Relaxed surfaces of Pb2LaCu3O7 (Pmmm)

Miller indices refer to the conventional cell with roughly a = 3.8 Å, b = 3.9 Å, c = 11.9 Å. A slab's termination, or an adsorbate's site, needn't be the most stable one. Unless it was free, the lattice is the bulk crystal's, which may come from another functional.

A (001) slab (6 Cu, 2 La, 14 O and 4 Pb atoms), relaxed in r2SCAN with the first 10 atoms held:
26
Lattice="5.4216 0 0 -0.156 5.4194 0 0 0 25.3998" pbc="T T F"
O 1.316 1.355 11.318
O 4.027 1.355 11.254
O 1.238 4.065 11.254
O 3.949 4.065 11.318
Cu 2.711 0 11.568
Cu -0.078 2.71 11.568
Pb 0 0 13.495
Pb 2.633 2.71 13.495
O 2.711 0 13.7
O -0.078 2.71 13.7
Cu 2.711 0 7.81
Cu -0.078 2.71 7.81
O 1.316 1.355 8.104
O 4.027 1.355 8.145
O 1.238 4.065 8.145
O 3.949 4.065 8.104
La 0 0 9.607
La 2.633 2.71 9.607
Cu 2.711 0 15.556
Cu -0.078 2.71 15.556
O 1.316 1.355 15.65
O 3.949 4.065 15.65
Pb 0 0 17.424
O 2.711 0 17.409
O -0.078 2.71 17.409
Pb 2.633 2.71 17.424

A (102) slab (24 Cu, 8 La, 56 O and 16 Pb atoms, net moment 0.3 μB), relaxed in r2SCAN with the first 38 atoms held:
104
Lattice="7.7769 0 0 0 13.9172 0 0 0 28.331" pbc="T T F"
Pb 0 10.956 11.948
Pb 3.888 10.956 11.948
O 1.944 4.402 12.209
O 5.833 4.402 12.209
O 0 8.102 12.352
O 3.888 8.102 12.352
O 1.944 1.322 12.468
O 5.833 1.322 12.468
Cu 1.944 8.311 12.488
Cu 5.833 8.311 12.488
La 0 5.712 13.057
La 3.888 5.712 13.057
Cu 1.944 3.113 13.626
Cu 5.833 3.113 13.626
O 1.944 10.102 13.646
O 5.833 10.102 13.646
O 0 3.322 13.761
O 3.888 3.322 13.761
O 1.944 7.022 13.904
O 5.833 7.022 13.904
Pb 0 0.468 14.165
Pb 3.888 0.468 14.165
O 0 11.645 14.643
Cu 1.944 11.645 14.643
O 3.888 11.645 14.643
Cu 5.833 11.645 14.643
Pb 0 8.904 15.121
Pb 3.888 8.904 15.121
O 1.944 2.35 15.382
O 5.833 2.35 15.382
O 0 6.051 15.525
O 3.888 6.051 15.525
O 1.944 13.188 15.641
O 5.833 13.188 15.641
Cu 1.944 6.26 15.661
Cu 5.833 6.26 15.661
La 0 3.661 16.229
La 3.888 3.661 16.229
Pb 0.239 3.965 7.993
O 0.395 1.723 8.06
Pb 3.889 12.825 8.136
O 3.876 1.171 8.414
Cu 2.154 1.761 8.508
Pb 7.705 13.307 8.623
Cu 5.145 2.369 8.744
O 1.962 6.838 9.21
O 5.822 6.863 9.211
O 6.272 3.601 9.34
O 3.865 10.525 9.307
O 1.865 3.362 9.51
O 7.756 10.795 9.478
O 2.109 12.822 9.559
O 5.545 12.767 9.645
Cu 5.788 10.844 9.69
Cu 1.946 10.866 9.676
La 3.897 7.957 9.831
La 7.772 7.974 9.827
Cu 5.848 5.333 10.351
Cu 1.939 5.441 10.462
O 3.856 5.456 10.615
O 0.055 5.639 10.579
O 7.596 0.027 10.827
O 1.88 9.346 10.841
O 5.881 9.321 10.839
Pb 3.662 2.924 11.122
Pb 7.706 2.483 11.157
Cu 2.127 13.894 11.168
Cu 5.693 13.869 11.199
O 3.945 13.441 11.809
O 5.979 8.281 16.426
O 1.829 8.255 16.459
Cu 1.944 1.085 16.895
Cu 5.832 1.137 16.895
O 1.938 4.972 16.974
O 5.838 4.973 16.975
Pb 7.692 12.368 16.994
O 0.001 1.377 17.096
O 3.883 1.325 17.166
Pb 3.899 12.545 17.295
O 0.055 9.995 17.361
Cu 1.964 9.557 17.709
Cu 5.887 9.553 17.727
O 3.933 9.023 18.001
O 5.821 0.064 18.446
Pb 0.014 6.463 18.441
Pb 3.906 6.56 18.449
O 1.989 13.9 18.505
O 2.291 10.969 18.867
O 5.666 10.972 18.864
O 3.9 4.16 19.017
O 0.008 4.202 19.123
La 0.011 1.508 19.535
Cu 1.279 12.376 19.478
Cu 2.036 4.261 19.562
Cu 5.764 4.258 19.568
O 2.062 6.073 19.599
O 5.741 6.07 19.605
La 3.894 1.229 19.662
Cu 6.037 12.73 19.921
O 2.01 2.513 20.049
O 5.785 2.511 20.059
Pb 3.985 10.49 20.27
O 4.223 12.773 20.295
O 7.752 13.182 20.429

A (103) slab (24 Cu, 8 La, 56 O and 16 Pb atoms), relaxed in r2SCAN with the first 44 atoms held:
104
Lattice="7.7769 0 0 3.8884 16.2806 0 0 0 26.3346" pbc="T T F"
O 3.888 8.241 11.586
O 7.777 8.241 11.586
Pb 3.888 11.119 11.746
Pb 7.777 11.119 11.746
La 3.888 5.76 11.811
La 7.777 5.76 11.811
Cu 5.833 8.42 11.76
Cu 9.721 8.42 11.76
O 3.888 13.9 11.811
Cu 5.833 13.9 11.811
O 7.777 13.9 11.811
Cu 9.721 13.9 11.811
Pb 3.888 0.4 11.877
Pb 7.777 0.4 11.877
Cu 1.944 3.099 11.863
Cu 5.833 3.099 11.863
O 3.888 3.278 12.036
O 7.777 3.278 12.036
O 1.944 6.88 12.898
O 5.833 6.88 12.898
O 5.833 15.219 13.09
O 9.721 15.219 13.09
O 5.833 9.951 13.244
O 9.721 9.951 13.244
O 1.944 2.009 13.437
O 5.833 2.009 13.437
O 3.888 5.611 14.298
O 7.777 5.611 14.298
La 3.888 3.129 14.523
La 7.777 3.129 14.523
Cu 1.944 5.79 14.472
Cu 5.833 5.79 14.472
Pb 3.888 8.489 14.458
Pb 7.777 8.489 14.458
O 3.888 11.27 14.523
Cu 5.833 11.27 14.523
O 7.777 11.27 14.523
Cu 9.721 11.27 14.523
Cu 1.944 0.469 14.575
Cu 5.833 0.469 14.575
Pb 3.888 14.051 14.589
Pb 7.777 14.051 14.589
O 3.888 0.648 14.749
O 7.777 0.648 14.749
O 1.944 7.521 8.233
O 5.833 7.521 8.233
O 5.833 14.718 8.71
O 9.721 14.718 8.71
O 3.888 11.196 8.75
O 7.777 11.196 8.75
La 3.888 8.531 9.03
La 7.777 8.531 9.03
Cu 5.833 11.12 9.062
Cu 9.721 11.12 9.062
Cu 1.944 0.143 9.302
Cu 5.833 0.144 9.302
Cu 1.944 5.993 9.253
Cu 5.833 5.993 9.253
Pb 3.888 13.652 9.276
Pb 7.777 13.652 9.276
O 3.888 0.282 9.403
O 7.777 0.282 9.403
Pb 3.888 2.844 9.376
Pb 7.777 2.844 9.376
O 3.888 6.101 9.396
O 7.777 6.101 9.396
O 1.944 1.8 10.171
O 5.833 1.8 10.171
O 5.833 9.65 10.306
O 9.721 9.65 10.306
O 1.944 4.659 10.61
O 5.833 4.659 10.61
O 5.833 12.535 10.572
O 9.721 12.535 10.572
O 1.944 4.23 15.724
O 5.833 4.23 15.724
O 5.833 12.634 15.762
O 9.721 12.634 15.762
O 5.833 15.519 16.029
O 9.721 15.519 16.029
O 1.944 7.089 16.163
O 5.833 7.089 16.163
O 3.888 2.788 16.939
O 7.777 2.788 16.939
O 3.888 8.607 16.932
O 7.777 8.607 16.932
Pb 3.888 6.045 16.958
Pb 7.777 6.045 16.958
Cu 5.833 8.745 17.033
Cu 9.721 8.746 17.033
Cu 1.944 2.896 17.082
Cu 5.833 2.896 17.082
Pb 3.888 11.518 17.059
Pb 7.777 11.518 17.059
La 3.888 0.358 17.305
La 7.777 0.358 17.305
Cu 5.833 14.049 17.272
Cu 9.721 14.049 17.272
O 5.833 10.451 17.625
O 9.721 10.451 17.625
O 3.888 13.974 17.584
O 7.777 13.974 17.584
O 1.944 1.368 18.101
O 5.833 1.368 18.101
